Relaxed surfaces of CaLiFeN2 (P3m1)

Miller indices refer to the conventional cell with roughly a = 3.4 Å, c = 5.8 Å. A slab's termination, or an adsorbate's site, needn't be the most stable one. Unless it was free, the lattice is the bulk crystal's, which may come from another functional.

A (01-11) slab (16 Ca, 16 Fe, 16 Li and 32 N atoms), relaxed in r2SCAN with the first 40 atoms held:
80
Lattice="6.7747 0 0 0 12.8237 0 0 0 24.4029" pbc="T T F"
Fe 3.364 0.23 10.133
Fe 6.752 0.23 10.133
Fe 1.717 6.642 10.133
Fe 5.104 6.642 10.133
N 3.355 5.648 10.687
N 6.742 5.648 10.687
N 1.726 12.059 10.687
N 5.114 12.059 10.687
Ca 1.694 3.636 10.772
Ca 5.081 3.636 10.772
Ca 0 10.048 10.772
Ca 3.387 10.048 10.772
N 3.382 1.926 10.998
N 6.769 1.926 10.998
N 1.699 8.338 10.998
N 5.087 8.338 10.998
Li 1.686 1.038 11.646
Li 5.073 1.038 11.646
Li 0.008 7.45 11.646
Li 3.395 7.45 11.646
Fe 3.364 5.299 12.756
Fe 6.752 5.299 12.756
Fe 1.717 11.711 12.756
Fe 5.104 11.711 12.756
N 1.726 4.305 13.311
N 5.114 4.305 13.311
N 3.355 10.717 13.311
N 6.742 10.717 13.311
Ca 0 2.294 13.395
Ca 3.387 2.294 13.395
Ca 1.694 8.705 13.395
Ca 5.081 8.705 13.395
N 1.699 0.584 13.621
N 5.087 0.584 13.621
N 3.382 6.996 13.621
N 6.769 6.996 13.621
Li 1.686 6.108 14.27
Li 5.073 6.108 14.27
Li 0.008 12.519 14.27
Li 3.395 12.519 14.27
Fe 1.692 1.512 7.756
Fe 5.079 1.512 7.756
Fe 0.002 7.924 7.756
Fe 3.389 7.924 7.756
Ca 3.384 4.944 8.028
Ca 6.771 4.944 8.028
Ca 1.697 11.356 8.028
Ca 5.084 11.356 8.028
N 3.34 0.562 8.109
N 6.727 0.562 8.109
N 1.741 6.973 8.109
N 5.129 6.973 8.109
N 1.691 3.295 8.353
N 5.078 3.295 8.353
N 0.003 9.707 8.353
N 3.39 9.707 8.353
Li 3.385 2.436 9.065
Li 6.772 2.436 9.065
Li 1.696 8.848 9.065
Li 5.084 8.848 9.065
Fe 1.698 3.941 15.372
Fe 5.086 3.941 15.372
Fe 3.383 10.353 15.372
Fe 6.77 10.353 15.372
N 0.008 3.041 15.741
N 3.396 3.041 15.741
N 1.685 9.453 15.741
N 5.073 9.453 15.741
Ca 1.697 0.917 16.059
Ca 5.084 0.917 16.059
Ca 3.384 7.329 16.059
Ca 6.771 7.329 16.059
N 1.69 5.592 16.278
N 5.078 5.592 16.278
N 0.004 12.004 16.278
N 3.391 12.004 16.278
Li 0.001 4.695 16.982
Li 3.388 4.695 16.982
Li 1.693 11.107 16.982
Li 5.08 11.107 16.982

A (11-20) slab (12 Ca, 12 Fe, 12 Li and 24 N atoms), relaxed in r2SCAN:
60
Lattice="5.8934 0 0 0.0518 11.4159 0 0 0 23.5039" pbc="T T F"
Li 1.857 3.425 7.071
Li 1.88 9.132 7.07
N 4.06 3.756 7.409
N 4.081 9.462 7.408
Ca 0.079 0.202 7.515
Ca 0.102 5.906 7.516
N 2.104 1.522 7.671
N 2.127 7.229 7.671
Fe 3.725 2.19 7.89
Fe 3.748 7.897 7.889
N 1.032 4.232 8.931
N 1.058 9.941 8.93
Ca 3.052 5.292 9.005
Ca 3.078 11 9.004
N 4.734 1.482 9.136
N 4.758 7.19 9.135
Li 5.174 3.537 9.156
Li 5.199 9.244 9.154
Fe 1.54 2.406 9.275
Fe 1.565 8.114 9.275
Fe 3.857 2.309 10.827
Ca 0.039 5.694 10.849
Fe 3.883 8.017 10.826
Ca 0.065 11.402 10.848
N 3.983 4.231 10.864
N 4.009 9.939 10.863
N 1.927 1.676 11.062
Li 2.029 3.786 11.065
N 1.953 7.385 11.062
Li 2.055 9.494 11.065
N 4.867 1.688 12.355
N 4.893 7.397 12.354
Li 4.934 3.821 12.465
Li 4.96 9.529 12.464
Ca 2.961 0.029 12.626
Fe 0.88 2.281 12.591
N 1.038 4.2 12.631
Ca 2.987 5.737 12.626
Fe 0.906 7.99 12.59
N 1.064 9.908 12.63
Li 2.285 3.433 14.14
Li 2.311 9.141 14.14
Fe 4.614 2.331 14.17
Fe 4.64 8.039 14.17
N 1.734 1.406 14.343
N 1.76 7.115 14.343
N 4.025 4.137 14.43
N 4.051 9.845 14.43
Ca 0.175 5.138 14.649
Ca 0.201 10.846 14.649
Fe 0.83 2.189 15.622
Fe 0.855 7.897 15.622
N 5.049 1.511 15.829
N 5.075 7.219 15.829
Ca 3.074 0.041 15.917
Ca 3.1 5.749 15.917
N 1.575 3.652 16.073
N 1.601 9.36 16.073
Li 3.57 2.975 16.231
Li 3.596 8.683 16.231

A (10-10) slab (8 Ca, 8 Fe, 8 Li and 16 N atoms), relaxed in r2SCAN with the first 14 atoms held:
40
Lattice="6.6374 0 0 3.18 5.8261 0 0 0 25.831" pbc="T T F"
N 7.053 2.222 11.443
N 5.324 5.136 11.443
Fe 3.773 0.296 11.455
Fe 2.044 3.209 11.455
Li 1.701 1.018 12.428
N 3.477 2.025 12.404
Li 6.61 3.931 12.428
N 8.386 4.938 12.404
Ca 5.828 1.489 13.403
Ca 4.099 4.402 13.403
N 1.274 0.749 14.39
Fe 2.92 1.706 14.402
N 6.183 3.662 14.39
Fe 7.829 4.619 14.402
Ca 5.955 1.579 7.52
Ca 4.227 4.492 7.52
N 1.253 0.755 8.442
N 6.162 3.668 8.442
Fe 2.888 1.718 8.648
Fe 7.796 4.631 8.648
N 4.354 0.649 9.352
N 2.625 3.562 9.352
Li 7.463 2.468 9.504
Li 5.735 5.381 9.504
Ca 0.058 0.039 10.485
Ca 4.967 2.952 10.485
N 4.308 0.6 15.244
N 2.579 3.513 15.244
Li 7.458 2.443 15.334
Li 5.729 5.356 15.334
Ca 0.061 0.018 16.459
Ca 4.97 2.931 16.459
Fe 3.718 0.214 17.279
Fe 1.99 3.127 17.279
N 7.1 2.218 17.375
N 5.371 5.131 17.375
N 3.268 1.913 17.767
N 8.177 4.826 17.767
Li 1.672 0.967 18.467
Li 6.58 3.88 18.467

A (11-21) slab (28 Ca, 28 Fe, 28 Li and 56 N atoms), relaxed in r2SCAN with the first 56 atoms held:
140
Lattice="6.6374 0 0 -2.9487 21.1037 0 0 0 26.4083" pbc="T T F"
N 1.291 1.555 11.175
N 3.878 6.839 11.169
N -0.183 12.107 11.175
N 2.404 17.391 11.169
Li 2.577 3.103 11.318
Li 5.166 8.39 11.311
Li 1.102 13.655 11.318
Li 3.692 18.942 11.311
Fe 2.92 0.743 11.735
Fe 5.525 6.051 11.713
Fe 1.445 11.295 11.735
Fe 4.051 16.603 11.713
N 4.353 2.255 11.861
N 0.264 7.484 11.893
N 2.879 12.807 11.861
N -1.211 18.036 11.893
Ca 0.066 3.257 12.391
Ca 2.648 8.534 12.391
Ca -1.408 13.809 12.391
Ca 1.174 19.086 12.391
N 2.15 4.422 12.796
N 4.725 9.69 12.802
N 0.675 14.974 12.796
N 3.251 20.242 12.802
Li 0.848 0.687 12.945
Li 3.437 5.974 12.938
Li -0.626 11.239 12.945
Li 1.963 16.526 12.938
Fe 3.796 3.635 13.34
Fe 2.322 14.187 13.34
Fe -0.283 8.878 13.362
Fe -1.758 19.43 13.362
N 5.172 5.068 13.52
N 1.15 10.39 13.488
N 3.698 15.62 13.52
N -0.324 20.942 13.488
Ca 4.975 0.841 14.018
Ca 0.919 6.118 14.017
Ca 3.5 11.393 14.018
Ca -0.555 16.669 14.017
N 0.421 2.006 14.423
N 2.997 7.274 14.429
N -1.053 12.558 14.423
N 1.522 17.826 14.429
Li 1.709 3.558 14.565
Li 4.282 8.822 14.572
Li 0.234 14.109 14.565
Li 2.808 19.374 14.572
Fe 2.067 1.219 14.967
Fe 4.626 6.462 14.989
Fe 0.593 11.771 14.967
Fe 3.151 17.014 14.989
N 3.444 2.651 15.147
N -0.579 7.974 15.115
N 1.969 13.203 15.147
N -2.053 18.526 15.115
Ca 0.122 0.262 7.55
Ca -1.353 10.814 7.55
Li 3.559 2.8 7.861
Li -0.247 7.967 7.862
Li 2.085 13.352 7.861
Li -1.721 18.519 7.862
N 2.199 1.156 7.969
N 5.171 6.383 8.043
N 0.724 11.708 7.969
N 3.697 16.935 8.043
Fe 3.748 0.531 8.709
Fe 2.274 11.083 8.709
N 5.224 1.694 8.774
N 3.75 12.246 8.773
Fe -0.183 5.865 8.916
N 1.152 7.023 8.946
Fe -1.657 16.417 8.916
N -0.322 17.575 8.946
Ca 3.544 7.966 9.014
Ca 2.069 18.518 9.014
Ca 1.013 2.913 9.07
Ca -0.462 13.464 9.07
N -1.028 9.284 9.353
N -2.502 19.836 9.353
Li 4.243 5.369 9.494
Li 2.768 15.92 9.494
N 3.073 3.869 9.554
N 1.598 14.421 9.554
Li 1.681 0.263 9.708
Li 0.207 10.815 9.708
Fe 4.653 3.04 10.084
Fe 0.596 8.481 10.114
Fe 3.179 13.592 10.084
Fe -0.878 19.033 10.114
N -0.496 4.676 10.242
N -1.97 15.228 10.242
N 1.969 9.909 10.28
N 0.494 20.461 10.28
Ca 5.872 0.374 10.763
Ca 1.928 5.631 10.782
Ca 4.397 10.926 10.763
Ca 0.453 16.183 10.782
Ca 5.843 3.72 15.716
Ca 1.786 8.995 15.723
Ca 4.369 14.272 15.716
Ca 0.312 19.547 15.723
Li -0.037 1.033 16.081
Li 2.505 6.393 16.14
N 3.802 10.164 16.136
Li -1.512 11.585 16.081
Li 1.031 16.944 16.14
N 2.328 20.716 16.136
N 1.227 4.874 16.17
N -0.248 15.426 16.17
Fe 2.89 4.053 16.615
Fe -1.18 9.26 16.555
Fe 1.415 14.605 16.615
Fe -2.654 19.812 16.555
N 4.286 5.544 16.675
N 2.812 16.096 16.675
N 1.749 0.144 16.806
N 0.275 10.696 16.806
Ca 0.006 6.558 17.276
Ca -1.469 17.11 17.276
Ca 4.253 1.422 17.354
Ca 2.779 11.974 17.354
N -0.231 2.25 17.683
N -1.705 12.802 17.683
Fe 1.33 1.578 17.832
Fe -0.144 12.13 17.832
N 2.037 7.821 17.875
Li 3.512 9.244 17.943
N 0.563 18.373 17.875
Li 2.038 19.795 17.943
N 2.489 2.806 18.04
Fe 3.765 6.971 17.965
N 1.014 13.358 18.04
Fe 2.291 17.522 17.965
Li 0.86 3.855 18.12
N 5.185 8.23 18.125
Li -0.614 14.407 18.12
N 3.711 18.782 18.125
Ca 0.473 9.199 18.927
Ca -1.001 19.751 18.927
